Relaxed surfaces of Cu5Zn4Ni2 (Immm)

Miller indices refer to the conventional cell with roughly a = 2.6 Å, b = 3.5 Å, c = 28.7 Å. A slab's termination, or an adsorbate's site, needn't be the most stable one. Unless it was free, the lattice is the bulk crystal's, which may come from another functional.

A (001) slab (5 Cu, 2 Ni and 4 Zn atoms), relaxed in RPBE with the first 5 atoms held:
11
Lattice="2.6843 0 0 0 3.5622 0 0 0 27.5337" pbc="T T F"
Ni 1.342 1.781 11.134
Zn 0 0 12.44
Cu 1.342 1.781 13.811
Cu 0 0 15.123
Cu 1.342 1.781 16.434
Cu 0 0 7.217
Cu 1.342 1.781 8.414
Zn 0 0 9.816
Zn 0 0 17.773
Ni 1.342 1.781 19.161
Zn 0 0 20.391

A (001) slab with H added as an adsorbate (20 Cu, 1 H, 8 Ni and 16 Zn atoms), relaxed in RPBE with the first 32 atoms held:
45
Lattice="5.3687 3.5622 0 -5.3687 3.5622 0 0 0 27.5337" pbc="T T F"
Zn 0 0 5.893
Zn -2.684 3.562 5.893
Zn 0 3.562 5.893
Zn 2.684 3.562 5.893
Ni -1.342 1.781 7.123
Ni 1.342 1.781 7.123
Ni -1.342 5.343 7.123
Ni 1.342 5.343 7.123
Zn 0 0 8.511
Zn -2.684 3.562 8.511
Zn 0 3.562 8.511
Zn 2.684 3.562 8.511
Cu -1.342 1.781 9.85
Cu 1.342 1.781 9.85
Cu -1.342 5.343 9.85
Cu 1.342 5.343 9.85
Cu 0 0 11.161
Cu -2.684 3.562 11.161
Cu 0 3.562 11.161
Cu 2.684 3.562 11.161
Cu -1.342 1.781 12.472
Cu 1.342 1.781 12.472
Cu -1.342 5.343 12.472
Cu 1.342 5.343 12.472
Zn 0 0 13.844
Zn -2.684 3.562 13.844
Zn 0 3.562 13.844
Zn 2.684 3.562 13.844
Ni -1.342 1.781 15.15
Ni 1.342 1.781 15.15
Ni -1.342 5.343 15.15
Ni 1.342 5.343 15.15
Zn -0.003 0.02 16.469
Zn -2.686 3.556 16.469
Zn 0.002 3.556 16.469
Zn 2.687 3.582 16.469
Cu -1.342 5.333 17.818
Cu -1.342 1.821 17.949
Cu 1.347 1.828 17.852
Cu 1.337 5.39 17.852
Cu 2.68 3.547 19.095
Cu -2.721 3.653 19.069
Cu 0.036 3.653 19.069
Cu 0.004 7.109 19.095
H -1.342 0.982 19.532

A (001) slab with H added as an adsorbate (20 Cu, 1 H, 8 Ni and 16 Zn atoms), relaxed in RPBE with the first 32 atoms held:
45
Lattice="5.3687 3.5622 0 -5.3687 3.5622 0 0 0 27.5337" pbc="T T F"
Zn 0 0 5.893
Zn -2.684 3.562 5.893
Zn 0 3.562 5.893
Zn 2.684 3.562 5.893
Ni -1.342 1.781 7.123
Ni 1.342 1.781 7.123
Ni -1.342 5.343 7.123
Ni 1.342 5.343 7.123
Zn 0 0 8.511
Zn -2.684 3.562 8.511
Zn 0 3.562 8.511
Zn 2.684 3.562 8.511
Cu -1.342 1.781 9.85
Cu 1.342 1.781 9.85
Cu -1.342 5.343 9.85
Cu 1.342 5.343 9.85
Cu 0 0 11.161
Cu -2.684 3.562 11.161
Cu 0 3.562 11.161
Cu 2.684 3.562 11.161
Cu -1.342 1.781 12.472
Cu 1.342 1.781 12.472
Cu -1.342 5.343 12.472
Cu 1.342 5.343 12.472
Zn 0 0 13.844
Zn -2.684 3.562 13.844
Zn 0 3.562 13.844
Zn 2.684 3.562 13.844
Ni -1.342 1.781 15.15
Ni 1.342 1.781 15.15
Ni -1.342 5.343 15.15
Ni 1.342 5.343 15.15
Zn -5.366 3.562 16.502
Zn -2.687 3.562 16.502
Zn -0.016 3.562 16.465
Zn 2.7 3.562 16.465
Cu -1.342 1.781 17.88
Cu 1.342 1.814 17.851
Cu -1.342 5.343 17.88
Cu 1.342 5.31 17.851
Cu -0.028 3.562 19.065
Cu 2.712 3.562 19.065
Cu -5.328 3.562 19.164
Cu -2.725 3.562 19.164
H -4.027 3.562 20.186

A (001) slab with H added as an adsorbate (20 Cu, 1 H, 8 Ni and 16 Zn atoms), relaxed in RPBE with the first 32 atoms held:
45
Lattice="5.3687 3.5622 0 -5.3687 3.5622 0 0 0 27.5337" pbc="T T F"
Cu 0 0 5.967
Cu -2.684 3.562 5.967
Cu 0 3.562 5.967
Cu 2.684 3.562 5.967
Cu -1.342 1.781 7.164
Cu 1.342 1.781 7.164
Cu -1.342 5.343 7.164
Cu 1.342 5.343 7.164
Zn 0 0 8.566
Zn -2.684 3.562 8.566
Zn 0 3.562 8.566
Zn 2.684 3.562 8.566
Ni -1.342 1.781 9.884
Ni 1.342 1.781 9.884
Ni -1.342 5.343 9.884
Ni 1.342 5.343 9.884
Zn 0 0 11.19
Zn -2.684 3.562 11.19
Zn 0 3.562 11.19
Zn 2.684 3.562 11.19
Cu -1.342 1.781 12.561
Cu 1.342 1.781 12.561
Cu -1.342 5.343 12.561
Cu 1.342 5.343 12.561
Cu 0 0 13.873
Cu -2.684 3.562 13.873
Cu 0 3.562 13.873
Cu 2.684 3.562 13.873
Cu -1.342 1.781 15.184
Cu 1.342 1.781 15.184
Cu -1.342 5.343 15.184
Cu 1.342 5.343 15.184
Zn -2.684 3.562 16.529
Zn 0 3.568 16.524
Zn 2.684 3.562 16.529
Zn 0 7.118 16.524
Ni -1.407 5.343 17.883
Ni 1.407 5.343 17.883
Ni -1.302 1.781 17.992
Ni 1.302 1.781 17.992
H 0 1.781 19.038
Zn -2.684 3.562 19.164
Zn 2.684 3.562 19.164
Zn 0 3.783 19.171
Zn 0 6.904 19.171

A (001) slab with H added as an adsorbate (20 Cu, 1 H, 8 Ni and 16 Zn atoms), relaxed in RPBE with the first 32 atoms held:
45
Lattice="5.3687 3.5622 0 -5.3687 3.5622 0 0 0 27.5337" pbc="T T F"
Cu 0 0 5.967
Cu -2.684 3.562 5.967
Cu 0 3.562 5.967
Cu 2.684 3.562 5.967
Cu -1.342 1.781 7.164
Cu 1.342 1.781 7.164
Cu -1.342 5.343 7.164
Cu 1.342 5.343 7.164
Zn 0 0 8.566
Zn -2.684 3.562 8.566
Zn 0 3.562 8.566
Zn 2.684 3.562 8.566
Ni -1.342 1.781 9.884
Ni 1.342 1.781 9.884
Ni -1.342 5.343 9.884
Ni 1.342 5.343 9.884
Zn 0 0 11.19
Zn -2.684 3.562 11.19
Zn 0 3.562 11.19
Zn 2.684 3.562 11.19
Cu -1.342 1.781 12.561
Cu 1.342 1.781 12.561
Cu -1.342 5.343 12.561
Cu 1.342 5.343 12.561
Cu 0 0 13.873
Cu -2.684 3.562 13.873
Cu 0 3.562 13.873
Cu 2.684 3.562 13.873
Cu -1.342 1.781 15.184
Cu 1.342 1.781 15.184
Cu -1.342 5.343 15.184
Cu 1.342 5.343 15.184
Zn -0.008 0.023 16.53
Zn -2.683 3.543 16.525
Zn -0.001 3.543 16.525
Zn 2.693 3.586 16.53
Ni 1.347 1.806 17.891
Ni -1.342 5.328 17.865
Ni 1.338 5.368 17.891
Ni -1.342 1.812 18.067
Zn 2.654 3.5 19.139
Zn 0.03 7.062 19.139
Zn -2.709 3.656 19.151
Zn 0.025 3.656 19.151
H -1.342 1.275 19.582

A (001) slab with CH3 added as an adsorbate (1 C, 20 Cu, 3 H, 8 Ni and 16 Zn atoms), relaxed in RPBE with the first 32 atoms held:
48
Lattice="5.3687 3.5622 0 -5.3687 3.5622 0 0 0 27.5337" pbc="T T F"
Zn 0 0 5.893
Zn -2.684 3.562 5.893
Zn 0 3.562 5.893
Zn 2.684 3.562 5.893
Ni -1.342 1.781 7.123
Ni 1.342 1.781 7.123
Ni -1.342 5.343 7.123
Ni 1.342 5.343 7.123
Zn 0 0 8.511
Zn -2.684 3.562 8.511
Zn 0 3.562 8.511
Zn 2.684 3.562 8.511
Cu -1.342 1.781 9.85
Cu 1.342 1.781 9.85
Cu -1.342 5.343 9.85
Cu 1.342 5.343 9.85
Cu 0 0 11.161
Cu -2.684 3.562 11.161
Cu 0 3.562 11.161
Cu 2.684 3.562 11.161
Cu -1.342 1.781 12.472
Cu 1.342 1.781 12.472
Cu -1.342 5.343 12.472
Cu 1.342 5.343 12.472
Zn 0 0 13.844
Zn -2.684 3.562 13.844
Zn 0 3.562 13.844
Zn 2.684 3.562 13.844
Ni -1.342 1.781 15.15
Ni 1.342 1.781 15.15
Ni -1.342 5.343 15.15
Ni 1.342 5.343 15.15
Zn -5.367 3.562 16.519
Zn -2.701 3.562 16.457
Zn 0.018 3.562 16.458
Zn 2.682 3.562 16.521
Cu -1.343 1.811 17.832
Cu -1.342 5.314 17.832
Cu 1.343 1.775 17.886
Cu 1.343 5.35 17.886
Cu -2.699 3.562 19.05
Cu 0.02 3.562 19.043
Cu 2.761 3.565 19.186
Cu 5.282 3.564 19.208
C 4.071 3.568 20.927
H 3.002 3.461 21.231
H -0.95 0.941 21.388
H -0.795 6.265 21.385

A (001) slab with CH3 added as an adsorbate (1 C, 20 Cu, 3 H, 8 Ni and 16 Zn atoms), relaxed in RPBE with the first 32 atoms held:
48
Lattice="5.3687 3.5622 0 -5.3687 3.5622 0 0 0 27.5337" pbc="T T F"
Cu 0 0 5.967
Cu -2.684 3.562 5.967
Cu 0 3.562 5.967
Cu 2.684 3.562 5.967
Cu -1.342 1.781 7.164
Cu 1.342 1.781 7.164
Cu -1.342 5.343 7.164
Cu 1.342 5.343 7.164
Zn 0 0 8.566
Zn -2.684 3.562 8.566
Zn 0 3.562 8.566
Zn 2.684 3.562 8.566
Ni -1.342 1.781 9.884
Ni 1.342 1.781 9.884
Ni -1.342 5.343 9.884
Ni 1.342 5.343 9.884
Zn 0 0 11.19
Zn -2.684 3.562 11.19
Zn 0 3.562 11.19
Zn 2.684 3.562 11.19
Cu -1.342 1.781 12.561
Cu 1.342 1.781 12.561
Cu -1.342 5.343 12.561
Cu 1.342 5.343 12.561
Cu 0 0 13.873
Cu -2.684 3.562 13.873
Cu 0 3.562 13.873
Cu 2.684 3.562 13.873
Cu -1.342 1.781 15.184
Cu 1.342 1.781 15.184
Cu -1.342 5.343 15.184
Cu 1.342 5.343 15.184
Zn -2.683 3.562 16.507
Zn 0.007 3.562 16.519
Zn 2.697 3.562 16.509
Zn -5.361 3.562 16.649
Ni -1.335 1.769 17.881
Ni 1.358 1.771 17.88
Ni -1.335 5.355 17.881
Ni 1.358 5.353 17.88
Zn -2.649 3.562 19.103
Zn 0.013 3.562 19.119
Zn 2.675 3.562 19.109
Zn -5.354 3.561 19.476
C -5.352 3.563 21.506
H -0.496 0.9 21.876
H -4.325 3.558 21.903
H -0.507 6.233 21.878
